Relaxed structures: R-3m SnSb2Te4(0001) on Fd-3m Si(110)

5 cells of SnSb2Te4(0001) on 4 of Si(110), with [10-10] along [1-10]; the film is strained by +2.3% and +0.3% in the plane and −1.6% along its normal. The learned potential PET-MAD placed the film on the substrate, for up to three pairs of terminations. DFT then relaxed up to 6 Å on each side of the interface, with the rest of the substrate held and the rest of the film rigid, and the same atoms of each slab alone.

The interface (8 H, 20 Sb, 96 Si, 10 Sn and 40 Te atoms), relaxed in r2SCAN+rVV10:
174
Lattice="-7.6806 0 0 -3.8403 -10.862 0 0 0 64" pbc="T T F"
H -7.673 -8.639 7.29
H -3.832 -8.639 7.29
H -9.589 -6.282 7.29
H -5.749 -6.282 7.29
H -7.673 -3.208 7.29
H -3.832 -3.208 7.29
H -5.749 -0.851 7.29
H -1.909 -0.851 7.29
Si -9.593 -10.842 8.506
Si -5.753 -10.842 8.506
Si -7.672 -9.507 8.507
Si -3.832 -9.507 8.507
Si -5.753 -5.411 8.506
Si -1.913 -5.411 8.506
Si -7.672 -4.076 8.507
Si -3.832 -4.076 8.507
Si -7.675 -8.139 10.406
Si -3.834 -8.139 10.406
Si -9.594 -6.785 10.405
Si -5.754 -6.785 10.405
Si -7.675 -2.708 10.406
Si -3.835 -2.708 10.406
Si -5.754 -1.354 10.405
Si -1.913 -1.354 10.405
Si -9.598 -10.858 12.32
Si -5.758 -10.858 12.32
Si -7.677 -9.503 12.319
Si -3.836 -9.503 12.319
Si -9.598 -5.427 12.32
Si -5.758 -5.427 12.32
Si -7.677 -4.072 12.319
Si -3.836 -4.072 12.319
Si -7.681 -8.146 14.233
Si -3.84 -8.146 14.233
Si -9.601 -6.789 14.233
Si -5.76 -6.789 14.233
Si -7.681 -2.716 14.233
Si -3.84 -2.716 14.233
Si -5.76 -1.358 14.233
Si -1.92 -1.358 14.233
Si -7.681 -9.504 16.154
Si -3.84 -9.504 16.154
Si -5.76 -5.431 16.154
Si -1.92 -5.431 16.154
Si -7.681 -4.073 16.154
Si -3.84 -4.073 16.154
Si -5.76 0 16.154
Si -1.92 0 16.154
Si -7.681 -8.146 18.074
Si -3.84 -8.146 18.074
Si -9.601 -6.789 18.074
Si -5.76 -6.789 18.074
Si -7.681 -2.716 18.074
Si -3.84 -2.716 18.074
Si -5.76 -1.358 18.074
Si -1.92 -1.358 18.074
Si -7.681 -9.504 19.994
Si -3.84 -9.504 19.994
Si -5.76 -5.431 19.994
Si -1.92 -5.431 19.994
Si -7.681 -4.073 19.994
Si -3.84 -4.073 19.994
Si -5.76 0 19.994
Si -1.92 0 19.994
Si -7.681 -8.146 21.914
Si -3.84 -8.146 21.914
Si -9.601 -6.789 21.914
Si -5.76 -6.789 21.914
Si -7.681 -2.716 21.914
Si -3.84 -2.716 21.914
Si -5.76 -1.358 21.914
Si -1.92 -1.358 21.914
Si -7.681 -9.504 23.834
Si -3.84 -9.504 23.834
Si -5.76 -5.431 23.834
Si -1.92 -5.431 23.834
Si -7.681 -4.073 23.834
Si -3.84 -4.073 23.834
Si -5.76 0 23.834
Si -1.92 0 23.834
Si -3.87 -8.095 25.693
Si -5.745 -1.419 25.671
Si -7.679 -8.14 25.78
Si -9.609 -6.771 25.768
Si -5.776 -6.755 25.799
Si -7.669 -2.751 25.767
Si -3.824 -2.743 25.774
Si -1.909 -1.368 25.804
Si -9.633 -10.846 27.472
Si -3.854 -9.53 27.506
Si -7.698 -9.546 27.681
Si -1.923 -5.359 27.663
Si -7.644 -4.068 27.721
Si -5.733 -5.46 27.8
Si -3.877 -4.028 27.759
Si -1.931 -0.034 27.784
Si -6.032 -1.287 29.342
Si -3.607 -8.222 29.395
Si -9.483 -6.726 29.54
Si -7.671 -8.193 29.606
Si -5.633 -7.047 29.645
Si -4.025 -2.526 29.597
Si -1.907 -1.522 29.674
Si -7.704 -2.91 29.752
Te -10.457 -10.186 31.031
Te -9.034 -5.117 31.654
Te -5.263 -3.184 31.924
Sb -7.957 -9.101 32.048
Te -5.332 -7.186 32.218
Te -1.828 -0.755 32.162
Sb -9.946 -7.32 33.38
Sb -2.921 -3.021 33.572
Sb -6.59 -5.123 33.81
Sb -6.743 -0.95 34.014
Te -4.16 -0.858 35.487
Te -4.105 -9.591 35.588
Te -7.952 -7.333 35.587
Te -4.15 -5.23 35.649
Te -7.983 -3 35.676
Sn -9.277 -9.546 37.441
Sn -5.437 -7.373 37.441
Sn -9.277 -5.201 37.441
Sn -5.437 -3.028 37.441
Sn -1.597 -0.856 37.441
Te -6.721 -9.547 39.289
Te -2.88 -7.374 39.289
Te -6.721 -5.202 39.289
Te -2.88 -3.03 39.289
Te -6.721 -0.857 39.289
Sb -4.17 -9.547 41.24
Sb -8.01 -7.375 41.24
Sb -4.17 -5.202 41.24
Sb -8.01 -3.03 41.24
Sb -4.17 -0.857 41.24
Te -9.297 -9.547 42.868
Te -5.457 -7.375 42.868
Te -9.297 -5.202 42.868
Te -5.457 -3.03 42.868
Te -1.617 -0.858 42.868
Te -6.692 -9.548 45.883
Te -2.851 -7.375 45.883
Te -6.692 -5.203 45.883
Te -2.851 -3.03 45.883
Te -6.692 -0.858 45.883
Sb -4.142 -9.544 47.512
Sb -7.982 -7.372 47.512
Sb -4.142 -5.199 47.512
Sb -7.982 -3.027 47.512
Sb -4.142 -0.855 47.512
Te -9.271 -9.547 49.463
Te -5.431 -7.374 49.463
Te -9.271 -5.202 49.463
Te -5.431 -3.03 49.463
Te -1.591 -0.857 49.463
Sn -6.717 -9.546 51.314
Sn -2.877 -7.373 51.314
Sn -6.717 -5.201 51.314
Sn -2.877 -3.028 51.314
Sn -6.717 -0.856 51.314
Te -4.184 -9.545 53.157
Te -8.024 -7.372 53.157
Te -4.184 -5.2 53.157
Te -8.024 -3.028 53.157
Te -4.184 -0.855 53.157
Sb -9.323 -9.54 55.121
Sb -5.483 -7.368 55.121
Sb -9.323 -5.195 55.121
Sb -5.483 -3.023 55.121
Sb -1.642 -0.851 55.121
Te -6.776 -9.543 56.757
Te -2.936 -7.371 56.757
Te -6.776 -5.199 56.757
Te -2.936 -3.026 56.757
Te -6.776 -0.854 56.757

The strained slab of R-3m SnSb2Te4(0001) alone (20 Sb, 10 Sn and 40 Te atoms), relaxed in r2SCAN+rVV10:
70
Lattice="-7.6806 0 0 -3.8403 -10.862 0 0 0 38.4" pbc="T T F"
Te -9.191 -9.549 6.825
Te -5.35 -7.374 6.825
Te -9.19 -5.199 6.824
Te -5.35 -3.03 6.825
Te -1.511 -0.856 6.823
Sb -6.644 -9.541 8.458
Sb -2.8 -7.368 8.457
Sb -6.644 -5.196 8.459
Sb -2.801 -3.023 8.459
Sb -6.643 -0.853 8.458
Te -4.107 -9.545 10.416
Te -7.948 -7.373 10.418
Te -4.107 -5.2 10.417
Te -7.948 -3.028 10.418
Te -4.108 -0.855 10.418
Sn -9.255 -9.545 12.261
Sn -5.414 -7.373 12.261
Sn -9.255 -5.201 12.261
Sn -5.414 -3.028 12.261
Sn -1.574 -0.856 12.261
Te -6.698 -9.546 14.109
Te -2.857 -7.374 14.109
Te -6.698 -5.202 14.109
Te -2.857 -3.029 14.109
Te -6.698 -0.857 14.109
Sb -4.147 -9.547 16.06
Sb -7.987 -7.374 16.06
Sb -4.147 -5.202 16.06
Sb -7.987 -3.03 16.06
Sb -4.147 -0.857 16.06
Te -9.274 -9.547 17.688
Te -5.434 -7.374 17.688
Te -9.274 -5.202 17.688
Te -5.434 -3.03 17.688
Te -1.594 -0.857 17.688
Te -6.669 -9.547 20.703
Te -2.829 -7.375 20.703
Te -6.669 -5.202 20.703
Te -2.829 -3.03 20.703
Te -6.669 -0.858 20.703
Sb -4.119 -9.544 22.332
Sb -7.959 -7.372 22.332
Sb -4.119 -5.199 22.332
Sb -7.959 -3.027 22.332
Sb -4.119 -0.854 22.332
Te -9.249 -9.546 24.283
Te -5.408 -7.374 24.283
Te -9.249 -5.202 24.283
Te -5.408 -3.029 24.283
Te -1.568 -0.857 24.283
Sn -6.694 -9.545 26.134
Sn -2.854 -7.373 26.134
Sn -6.695 -5.201 26.134
Sn -2.854 -3.028 26.134
Sn -6.695 -0.856 26.134
Te -4.161 -9.544 27.977
Te -8.001 -7.372 27.977
Te -4.161 -5.2 27.977
Te -8.001 -3.027 27.977
Te -4.161 -0.855 27.977
Sb -9.3 -9.54 29.941
Sb -5.46 -7.368 29.941
Sb -9.3 -5.195 29.941
Sb -5.46 -3.023 29.941
Sb -1.62 -0.85 29.941
Te -6.754 -9.543 31.577
Te -2.913 -7.371 31.577
Te -6.754 -5.198 31.577
Te -2.913 -3.026 31.577
Te -6.754 -0.853 31.577
